Relaxed structures: amorphous Si22Ge10Sb10Te58

A learned potential made each cell by melting and quenching, and DFT then relaxed it at 0 K.

A cell of the glass, with its volume free (10 Ge, 10 Sb, 22 Si and 58 Te atoms), relaxed in r2SCAN+rVV10:
100
Lattice="14.9678 0 0 0 14.9678 0 0 0 14.9678" pbc="T T T"
Te 11.474 6.08 0.266
Te 8.572 13.485 0.648
Si 14.907 12.301 0.685
Sb 7.871 2.296 0.865
Te 2.47 3.328 1.139
Si 9.735 7.722 1.066
Si 3.528 7.77 1.082
Te 1.076 7.119 1.297
Te 1.347 14.328 1.279
Te 3.294 10.287 1.437
Te 11.008 9.797 1.765
Ge 6.729 11.809 1.81
Si 6.374 5.639 2.047
Te 11.969 1.024 2.647
Si 8.557 6.422 2.621
Si 1.277 9.276 2.634
Te 14.443 11.029 2.839
Te 4.896 13.507 2.845
Te 6.134 3.3 2.911
Ge 9.619 13.498 3.087
Te 4.663 7.027 3.225
Te 14.46 1.877 3.331
Te 9.918 4.429 3.436
Te 13.282 6.927 3.413
Ge 12.111 13.484 3.641
Te 8.411 0.654 4.053
Te 8.142 11.521 4.212
Te 7.931 7.826 4.611
Te 1.561 4.338 4.715
Ge 6.678 13.758 4.738
Si 11.523 5.788 4.81
Te 1.766 8.706 5.053
Te 4.048 0.806 5.404
Si 14.592 7.421 5.543
Te 0.773 13.471 5.822
Ge 10.187 7.547 5.875
Te 11.517 9.844 5.951
Te 11.593 14.488 6.113
Sb 14.464 1 6.243
Ge 1.999 2.272 6.281
Si 14.908 5.26 6.448
Te 4.154 11.64 6.402
Te 12.572 4.195 6.482
Te 7.22 4.01 6.678
Si 3.068 13.903 6.831
Si 13.483 8.761 7.107
Te 5.407 7.881 7.214
Te 8.389 10.997 7.726
Sb 7.434 13.698 7.873
Si 7.104 6.135 8.022
Ge 12.876 12.774 7.964
Te 0.151 10.389 8.091
Te 9.378 7.263 8.348
Te 2.91 3.434 8.417
Te 6.379 2.214 8.65
Si 0.864 4.908 8.617
Si 6.433 9.614 8.697
Te 10.293 1.789 8.91
Si 4.647 11.088 8.851
Te 12.898 7.209 9.011
Te 14.573 14.647 9.07
Te 3.387 14.553 9.32
Te 2.11 6.879 9.51
Si 5.479 13.118 9.543
Si 9.15 14.624 9.69
Te 14.506 3.374 10.205
Te 6.07 5.682 10.266
Te 11.131 13.096 10.331
Sb 0.021 8.575 10.352
Te 3.142 10.109 10.601
Te 7.055 8.705 11.023
Sb 12.597 0.55 11.055
Ge 9.462 3.082 11.104
Ge 6.846 3.217 11.14
Te 10.772 5.337 11.317
Te 8.308 11.211 11.393
Te 14.458 11.944 11.672
Si 6.447 12.912 11.678
Te 7.79 0.11 11.851
Si 13.068 4.554 11.948
Te 11.48 9.148 12.224
Sb 2.544 12.472 12.224
Te 3.172 3.479 12.253
Te 14.635 6.354 12.785
Si 13.978 14.127 12.88
Te 10.44 1.629 13.212
Sb 1.354 0.188 13.6
Te 5.09 12.388 13.69
Te 13.026 2.759 13.781
Ge 1.064 3.001 13.839
Te 4.548 7.229 13.82
Sb 0.978 10.665 13.845
Te 8.075 4.651 14.111
Sb 9.973 10.784 14.151
Sb 13.037 8.233 14.338
Te 5.669 1.143 14.517
Si 4.367 3.318 14.461
Te 7.979 8.779 14.548
Si 5.73 5.22 14.825
Te 12.667 13.214 14.867

A cell of the glass, with its volume free (10 Ge, 10 Sb, 22 Si and 58 Te atoms), relaxed in r2SCAN+rVV10:
100
Lattice="15.0663 0 0 0 15.0663 0 0 0 15.0663" pbc="T T T"
Te 4.51 1.784 0.077
Te 11.757 2.437 0.104
Te 0.224 9.602 0.25
Te 4.983 13.248 0.45
Te 8.599 14.958 0.467
Te 4.157 9.181 0.828
Si 5.988 10.937 0.767
Te 6.165 5.518 0.917
Te 0.71 2.838 0.95
Si 8.015 7.302 0.997
Te 9.5 11.123 1.097
Si 14.739 5.168 1.21
Sb 7.452 2.701 1.281
Te 10.326 6.453 1.487
Te 12.704 12.771 1.719
Si 14.679 14.326 1.782
Sb 1.693 6.723 1.897
Te 1.696 12.998 2.261
Sb 10.128 3.22 2.579
Si 7.405 10.867 2.638
Si 7.653 8.575 3.018
Te 3.004 4.514 3.106
Ge 0.191 10.892 3.196
Te 13.4 5.101 3.347
Ge 5.394 5.485 3.447
Te 10.183 0.54 3.61
Te 14.195 0.949 3.553
Te 5.953 1.613 3.786
Te 5.865 12.35 4.014
Sb 14.953 7.411 4.128
Te 9.89 8.359 4.283
Te 5.651 7.891 4.406
Te 2.476 9.974 4.436
Si 6.371 3.799 4.846
Te 8.786 4.433 5.104
Te 9.846 11.05 5.061
Te 14.002 12.12 5.455
Te 2.468 14.206 5.453
Te 1.608 6.139 5.942
Ge 14.756 14.747 5.863
Sb 9.651 1.648 6.165
Si 2.577 11.708 6.21
Si 6.434 12.382 6.454
Te 12.272 2.769 6.693
Te 4.998 4.01 6.941
Ge 8.023 6.995 6.878
Te 6.8 14.842 6.947
Si 8.418 11.267 7.128
Te 1.234 2.22 7.19
Te 12.516 9.096 7.219
Te 10.974 14.076 7.154
Si 0.553 11.538 7.331
Te 10.415 5.956 7.892
Te 4.48 11.627 7.899
Si 0.957 7.424 8
Si 14.81 9.455 8.153
Sb 2.708 15.022 8.216
Sb 12.739 0.811 8.601
Te 7.787 9.291 8.626
Si 9.455 12.7 8.675
Te 6.503 5.591 8.753
Te 3.157 8.155 8.974
Te 8.483 2.478 9.224
Te 0.656 13.245 9.204
Ge 12.013 7.514 9.309
Ge 1.11 3.605 9.427
Te 14.755 5.829 9.542
Te 7.355 13.89 9.521
Ge 10.141 9.107 10.026
Ge 9.097 4.941 10.076
Ge 10.787 1.772 10.215
Te 3.556 3.549 10.425
Te 10.829 11.621 10.504
Te 14.635 9.693 10.696
Si 1.952 8.935 11.038
Te 11.719 4.036 11.098
Te 14.934 2.237 11.32
Si 2.277 2.019 12.019
Te 3.221 14.75 11.967
Te 3.446 10.709 12.065
Te 10.576 15.006 12.083
Te 9.726 7.598 12.291
Te 7.526 12.224 12.446
Te 6.022 7.449 12.463
Sb 5.66 1.097 12.616
Te 2.077 7.134 12.818
Te 14.982 12.772 13.318
Te 8.194 3.34 13.386
Si 4.024 8.627 13.421
Te 11.642 10.198 13.737
Si 9.772 1.458 13.881
Si 7.898 8.35 13.878
Si 6.734 14.108 13.93
Sb 11.046 5.002 14.014
Sb 2.648 3.596 14.091
Te 13.694 6.094 14.196
Si 7.778 10.636 14.38
Te 14.926 0.273 14.504
Si 13.481 11.326 14.831
Ge 2.042 11.547 14.788

A cell of the glass, with its volume free (10 Ge, 10 Sb, 22 Si and 58 Te atoms), relaxed in r2SCAN+rVV10:
100
Lattice="15.1038 0 0 0 15.1038 0 0 0 15.1038" pbc="T T T"
Te 5.228 2.478 0.14
Te 5.419 10.295 0.194
Sb 0.518 3.495 0.267
Te 12.032 0.439 0.391
Te 3.494 14.036 0.383
Si 5.746 12.771 0.496
Te 9.481 3.99 0.61
Te 10.502 11.623 0.62
Te 8.535 8.29 0.842
Sb 10.748 6.553 0.87
Sb 13.39 12.23 1.297
Te 1.998 7.633 1.624
Te 5.868 6.111 1.966
Te 8.599 0.096 2.065
Ge 0.531 5.482 2.074
Te 13.5 9.513 2.36
Te 1.001 12.734 2.448
Si 6.891 13.418 2.491
Te 14.437 2 2.693
Si 3.577 6.215 2.997
Te 2.411 3.98 3.16
Te 8.206 11.604 3.635
Sb 6.11 9.742 3.824
Te 3.717 0.695 3.864
Te 13.791 5.98 3.88
Te 9.353 6.64 4.019
Te 3.961 11.55 4.067
Si 5.201 13.776 4.103
Te 12.805 14.021 4.127
Si 7.016 5.625 4.153
Te 7.216 3.136 4.487
Si 13.689 3.522 4.487
Si 14.781 12.495 4.491
Si 13.714 10.381 4.704
Te 11.22 2.917 4.922
Te 3.578 7.416 5.213
Te 11.344 10.429 5.661
Si 5.895 6.737 5.928
Te 0.17 8.943 6.102
Si 11.642 12.87 6.089
Te 15.076 2.723 6.442
Sb 9.95 5.137 6.353
Te 7 8.939 6.448
Te 6.061 14.223 6.436
Te 1.322 13.013 6.462
Te 9.763 14.542 6.541
Sb 4.184 1.198 6.686
Si 6.281 2.934 6.851
Sb 12.204 1.084 7.015
Te 12.123 6.775 7.004
Si 1.119 10.738 7.601
Te 5.915 5.23 7.928
Sb 14.843 5.02 8.128
Te 13.168 13.319 8.092
Te 8.371 2.242 8.151
Te 3.392 9.999 8.457
Te 7.453 11.929 8.906
Ge 9.19 13.903 9.15
Te 2.23 4.322 9.387
Ge 2.095 13.547 9.41
Te 0.438 0.51 9.742
Te 11.07 9.897 9.715
Ge 11.245 12.575 9.714
Te 12.762 3.778 9.774
Ge 11.801 6.516 9.77
Te 4.529 14.742 9.775
Te 14.991 10.741 9.873
Te 7.104 8.228 10.006
Ge 7.663 0.723 10.246
Si 8.635 10.208 10.278
Si 2.274 10.32 10.717
Te 14.34 7.121 10.809
Te 5.354 3.011 11.098
Te 9.181 5.099 11.303
Si 1.272 3.802 11.646
Si 14.245 4.743 11.652
Si 3.89 1.048 11.76
Si 1.532 1.464 11.788
Te 3.045 12.392 11.988
Si 7.808 7.035 12.121
Ge 14.846 13.06 12.132
Te 12.003 13.47 12.08
Te 9.485 1.329 12.306
Te 2.569 8.57 12.46
Te 8.592 10.869 12.733
Sb 12.632 1.34 12.956
Ge 8.59 3.58 13.308
Si 6.202 3.796 13.341
Te 5.705 6.288 13.313
Ge 11.534 10.888 13.324
Te 11.485 7.805 13.416
Si 9.063 8.485 13.513
Te 6.714 13.866 13.486
Te 2.231 5.061 13.557
Te 0.335 0.334 13.748
Si 4.817 0.393 13.853
Te 13.164 4.217 13.915
Te 14.474 11.018 13.961
Sb 2.684 10.734 14.341
Ge 9.706 14.173 14.861

A cell of the glass, with its volume free (10 Ge, 10 Sb, 22 Si and 58 Te atoms), relaxed in r2SCAN+rVV10:
100
Lattice="15.2102 0 0 0 15.2102 0 0 0 15.2102" pbc="T T T"
Sb 5.541 1.948 0.649
Te 8.122 15.059 0.565
Te 7.932 3.735 0.69
Te 11.184 5.297 0.734
Te 14.189 14.568 0.759
Te 7.623 10.652 0.963
Te 14.654 3.255 1.134
Te 3.474 4.027 1.135
Sb 9.276 8.36 1.192
Ge 12.542 1.368 1.373
Te 6.613 7.062 1.577
Sb 14.175 9.768 2.326
Te 0.214 6.729 2.426
Te 12.246 11.835 2.968
Si 14.05 13.551 3.05
Ge 12.857 5.882 3.083
Te 12.064 8.404 3.484
Te 1.177 12.587 3.476
Te 7.737 13.033 3.454
Te 4.107 15.067 3.814
Te 9.809 1.165 3.851
Si 5.995 7.875 3.866
Te 3.975 6.413 4.258
Te 6.054 3.211 4.494
Te 9.787 5.929 4.513
Te 5.06 10.161 4.494
Te 0.115 1.765 4.628
Si 13.726 15.002 4.896
Si 7.928 15.03 4.979
Si 7.172 11.339 5.232
Si 2.194 0.5 5.417
Si 5.864 0.861 5.352
Ge 7.828 7.48 5.39
Si 11.456 0.147 5.531
Te 9.101 9.742 5.488
Te 1.087 9.092 5.603
Si 1.373 13.566 5.803
Te 13.471 5.164 5.922
Te 10.849 12.983 6.206
Sb 8.194 3.721 6.256
Si 2.879 7.435 6.283
Si 11.32 6.324 6.61
Te 14.39 13.678 6.967
Si 8.712 14.053 6.954
Te 2.99 1.913 7.343
Te 3.086 12.466 7.255
Te 6.945 6.058 7.373
Te 11.279 1.706 7.537
Te 12.041 8.586 7.468
Te 6.872 12.428 7.518
Ge 5.235 0.37 7.697
Si 2.012 10.226 7.695
Te 2.164 5.581 7.867
Te 4.228 8.837 8
Sb 14.254 6.9 8.065
Ge 9.153 0.542 8.611
Te 7.066 2.234 8.635
Te 10.286 5.342 8.734
Si 12.678 5.453 9.627
Te 0.735 9.805 9.752
Sb 0.832 1.228 10
Sb 2.634 7.417 10.055
Te 12.103 13.704 10.122
Te 9.336 10.656 10.485
Te 12.979 3.084 10.596
Te 5.163 5.644 10.55
Te 7.068 7.701 10.606
Te 2.234 3.621 10.767
Te 3.022 14.766 10.822
Te 5.159 11.684 11.049
Te 9.769 0.001 11.093
Sb 11.837 11.396 11.599
Te 13.174 6.887 11.665
Te 8.817 4.504 11.918
Ge 8.074 2.023 12.117
Si 6.217 9.563 12.088
Te 14.827 0.551 12.529
Ge 13.795 4.519 12.617
Si 8.427 10.005 12.738
Te 5.45 2.087 12.936
Ge 1.018 4.14 12.988
Si 1.772 14.564 12.988
Si 3.865 11.51 13.246
Sb 4.797 4.847 13.306
Te 1.412 12.068 13.476
Sb 7.158 13.747 13.464
Te 9.75 8.053 13.633
Te 1.623 6.587 13.724
Te 4.351 9.053 13.703
Ge 7.452 5.658 13.914
Te 11.609 1.623 14.097
Si 8.699 11.762 14.19
Te 11.088 12.485 14.155
Ge 9.064 1.877 14.387
Te 13.703 9.111 14.777
Si 13.379 4.963 14.919
Si 1.653 2.872 14.974
Te 4.887 13.014 14.996
Te 2.637 0.514 15.136
Si 14.755 6.872 15.202

A cell of the glass, with its volume free (10 Ge, 10 Sb, 22 Si and 58 Te atoms), relaxed in r2SCAN+rVV10:
100
Lattice="15.0796 0 0 0 15.0796 0 0 0 15.0796" pbc="T T T"
Si 6.151 1.763 0.188
Si 10.84 6.991 0.152
Sb 14.376 14.052 0.446
Sb 7.911 10.024 0.611
Ge 0.396 2.956 0.734
Si 2.172 9.433 0.806
Te 9.297 5.098 0.924
Te 9.887 12.088 0.912
Te 5.406 3.918 1.234
Te 7.79 0.235 1.439
Te 12.894 3.019 1.473
Sb 1.981 5.54 1.659
Si 4.269 8.999 1.702
Sb 12.342 0.167 2.12
Te 11.195 8.215 2.355
Te 0.306 10.045 2.382
Te 2.489 14.479 2.441
Te 5.474 11.024 2.452
Si 0.996 1.496 2.644
Si 9.422 6.544 3.025
Te 14.744 6.074 3.229
Te 12.734 12.248 3.189
Te 3.932 7.068 3.281
Sb 8.494 2.491 3.529
Sb 6.122 14.465 3.634
Te 7.379 7.844 3.654
Si 14.18 0.855 3.873
Te 2.327 2.988 4.216
Te 9.106 11.528 4.287
Te 1.896 10.97 4.524
Si 1.87 13.606 4.726
Te 6.073 1.901 4.893
Si 0.237 4.228 4.867
Te 10.141 0.726 4.982
Ge 8.318 13.876 5.041
Te 9.605 5.043 5.153
Te 13.341 2.729 5.386
Si 13.475 12.559 5.51
Si 14.867 14.422 5.52
Si 7.47 6.403 5.727
Sb 1.477 7.596 5.749
Si 14.951 10.933 6.272
Te 5.458 5.073 6.401
Te 13.992 8.669 6.499
Te 3.689 13.692 6.493
Si 9.991 11.072 6.586
Te 10.335 8.578 6.84
Te 6.338 9.962 6.893
Te 1.047 5.188 7.044
Si 7.894 8.017 7.36
Te 11.77 12.67 7.397
Te 7.644 13.943 7.584
Te 0.204 0.455 7.764
Te 12.667 5.293 7.825
Si 8.104 11.501 7.887
Te 3.233 8.208 7.98
Si 1.844 13.686 8.33
Te 0.822 11.396 8.561
Te 3.125 2.707 8.785
Sb 10.415 3.943 8.852
Si 6.112 5.011 8.883
Te 11.219 1.217 9.237
Te 7.348 2.904 9.481
Te 7.632 6.905 9.617
Ge 4.782 12.038 9.738
Sb 5.239 0.925 9.793
Si 4.022 4.718 9.919
Te 2.36 6.612 10.053
Ge 13.36 5.619 10.318
Te 11.943 9.282 10.259
Te 8.522 10.819 10.265
Te 2.885 13.846 10.645
Te 4.227 9.733 10.843
Te 14.267 8.011 10.856
Te 0.037 3.85 11.109
Si 6.728 12.414 11.175
Te 13.414 13.731 11.206
Te 7.738 14.653 11.162
Te 11.018 5.111 11.38
Si 12.13 0.815 11.558
Si 5.11 1.894 12.25
Te 3.948 4.199 12.46
Ge 13.371 2.583 12.611
Ge 11.25 10.218 12.642
Te 7.445 2.525 13.168
Ge 4.594 10.261 13.325
Sb 10.173 12.827 13.293
Te 10.656 0.686 13.636
Te 9.44 8.362 13.58
Ge 12.844 12.866 13.658
Te 0.217 1.12 13.831
Te 6.636 11.91 13.755
Ge 6.309 5.008 13.947
Te 13.547 10.338 13.931
Te 12.872 6.109 14.126
Te 4.299 0.431 14.185
Ge 11.676 3.629 14.18
Te 2.43 11.355 14.296
Te 1.351 7.403 14.661
Te 5.384 8.102 14.651

A cell of the glass, with its volume free (10 Ge, 10 Sb, 22 Si and 58 Te atoms), relaxed in r2SCAN+rVV10:
100
Lattice="15.1028 0 0 0 15.1028 0 0 0 15.1028" pbc="T T T"
Ge 8.227 9.248 0.182
Si 14.66 10.646 0.156
Si 14.463 2.991 0.38
Te 13.572 8.438 0.74
Te 1.958 6.131 0.759
Si 7.79 13.81 1.254
Te 3.146 2.405 1.623
Si 1.132 3.925 1.714
Te 9.624 0.418 1.774
Te 5.621 14.943 1.844
Te 12.583 2.473 1.984
Si 0.424 7.578 2.113
Si 0.402 11.253 2.263
Sb 11.935 12.955 2.323
Te 1.584 13.48 2.252
Te 8.986 9.882 2.582
Te 1.985 9.415 2.884
Si 7.791 12.048 2.857
Sb 13.605 0.14 3.241
Ge 7.069 3.095 3.155
Te 5.266 11.82 3.305
Te 5.208 7.907 3.387
Te 12.071 6.083 3.68
Te 13.544 11.184 3.82
Te 8.463 5.365 3.851
Si 14.578 6.352 3.918
Te 0.724 4.185 4.193
Si 9.575 0.112 4.31
Te 4.906 3.954 4.617
Ge 6.025 14.565 4.631
Si 6.246 6.048 4.71
Te 8.992 12.79 4.942
Sb 2.547 13.06 4.9
Ge 5.351 9.839 5.132
Te 3.485 0.673 5.197
Te 11.783 0.624 5.37
Te 7.806 1.597 5.363
Te 14.697 7.716 6.061
Ge 12.242 6.797 6.172
Te 10.25 8.513 6.18
Te 0.143 13.313 6.386
Te 3.052 9.9 6.547
Si 6.018 6.611 6.992
Te 11.978 11.459 7.439
Te 6.673 9.071 7.568
Te 5.527 13.057 7.705
Ge 4.298 0.319 7.792
Te 3.635 6.299 7.824
Te 0.707 3.414 8.007
Te 11.914 5.014 8.015
Te 7.924 5.405 8.121
Si 8.86 7.754 8.124
Si 3.465 11.71 8.29
Te 9.008 14.259 8.317
Si 1.599 13.133 8.44
Te 5.493 2.384 8.885
Sb 9.698 11.613 9.111
Te 0.333 9.658 9.17
Si 13.077 12.848 9.207
Te 13.163 0.277 9.377
Sb 14.359 5.497 9.435
Sb 3.115 3.921 9.492
Te 2.464 0.039 9.599
Te 9.477 2.544 9.83
Si 0.08 12.067 9.789
Te 9.285 8.552 10.446
Ge 4.436 7.413 10.481
Te 4.157 10.501 10.501
Si 9.266 0.207 10.553
Te 5.761 4.872 11.177
Si 11.451 14.936 11.184
Te 11.592 12.295 11.27
Te 13.543 3.584 11.39
Te 9.94 5.842 11.467
Si 0.201 8.754 11.541
Te 1.964 6.904 11.633
Te 13.04 7.813 11.717
Te 7.534 11.61 12.115
Te 0.398 12.82 12.157
Ge 10.031 3.195 12.361
Sb 7.426 15.096 12.437
Te 1.965 3.728 12.968
Si 3.271 10.492 12.963
Te 4.304 0.81 13.222
Ge 0.862 10.451 13.157
Te 11.626 1.11 13.32
Te 4.672 8.392 13.493
Sb 4.865 3.656 13.559
Sb 13.895 5.069 13.785
Si 9.889 6.766 13.796
Te 7.946 2.387 13.851
Te 10.452 9.236 13.879
Sb 8.96 13.244 14.009
Ge 6.306 10.39 14.086
Si 2.302 1.728 14.425
Te 0.046 0.666 14.645
Te 4.337 12.113 14.577
Te 12.979 12.484 14.811
Te 7.636 6.729 14.998
Te 11.283 5.119 15.084
